Relaxed structures: Ga3AsTe3

Hydrostatic pressure was applied to Ga3AsTe3. The atoms and the lattice relaxed at each pressure.

Ga3AsTe3 (R3m), unstable to distortion according to a learned potential, relaxed in PBEsol (GPAW):
{"group": "R3m", "cell": {"a": 10.026, "c": 6.304}, "sites": [["As", "3a", 0, 0, 0.6859], ["Ga", "9b", 0.0393, 0.5196, 0.6555], ["Te", "9b", 0.0655, 0.5327, 0.1394]]}

Ga3AsTe3 (R3m), unstable to distortion according to a learned potential, relaxed in BEEF-vdW (VASP) (doubtful: it relaxed to a cell whose proportions differ from the given one's by over 8%):
{"group": "R3m", "cell": {"a": 10.566, "c": 7.262}, "sites": [["As", "3a", 0, 0, 0.6203], ["Ga", "9b", 0.0453, 0.5227, 0.6931], ["Te", "9b", 0.0719, 0.5359, 0.1237]]}

Ga3AsTe3 (R3m), unstable to distortion according to a learned potential, relaxed in r2SCAN (VASP) (doubtful: it relaxed to a cell whose proportions differ from the given one's by over 8%):
{"group": "R3m", "cell": {"a": 10.336, "c": 7.206}, "sites": [["As", "3a", 0, 0, 0.6085], ["Ga", "9b", 0.0393, 0.5197, 0.7025], ["Te", "9b", 0.067, 0.5335, 0.1182]]}

Ga3AsTe3 (R3m), at 1.5 GPa, relaxed in PBEsol (GPAW):
{"group": "R3m", "cell": {"a": 9.868, "c": 6.149}, "sites": [["As", "3a", 0, 0, 0.7043], ["Ga", "9b", 0.0444, 0.5222, 0.6525], ["Te", "9b", 0.0644, 0.5322, 0.1363]]}

Ga3AsTe3 (R3m), at 1.5 GPa, relaxed in BEEF-vdW (VASP) (doubtful: it relaxed to a cell whose proportions differ from the given one's by over 8%):
{"group": "R3m", "cell": {"a": 10.192, "c": 7.035}, "sites": [["As", "3a", 0, 0, 0.6376], ["Ga", "9b", 0.0591, 0.5296, 0.6856], ["Te", "9b", 0.0678, 0.5339, 0.1254]]}

Ga3AsTe3 (R3m), at 1.5 GPa, relaxed in r2SCAN (GPAW) (doubtful: it relaxed to a cell whose proportions differ from the given one's by over 8%):
{"group": "R3m", "cell": {"a": 10.019, "c": 6.878}, "sites": [["As", "3a", 0, 0, 0.6324], ["Ga", "9b", 0.0494, 0.5247, 0.6894], ["Te", "9b", 0.0648, 0.5324, 0.1233]]}

Ga3AsTe3 (R3m), at 3 GPa, relaxed in PBEsol (GPAW):
{"group": "R3m", "cell": {"a": 9.749, "c": 6.033}, "sites": [["As", "3a", 0, 0, 0.7247], ["Ga", "9b", 0.0461, 0.523, 0.6502], ["Te", "9b", 0.0656, 0.5328, 0.1318]]}

Ga3AsTe3 (R3m), at 3 GPa, relaxed in r2SCAN (GPAW):
{"group": "R3m", "cell": {"a": 9.882, "c": 6.598}, "sites": [["As", "3a", 0, 0, 0.6545], ["Ga", "9b", 0.053, 0.5265, 0.6769], ["Te", "9b", 0.065, 0.5325, 0.1285]]}

Ga3AsTe3 (R3m), at 6 GPa, relaxed in PBEsol (GPAW) (doubtful):
{"group": "R3m", "cell": {"a": 9.527, "c": 5.831}, "sites": [["As", "3a", 0, 0, 0.8119], ["Ga", "9b", 0.0393, 0.5197, 0.6391], ["Te", "9b", 0.0746, 0.5373, 0.1138]]}
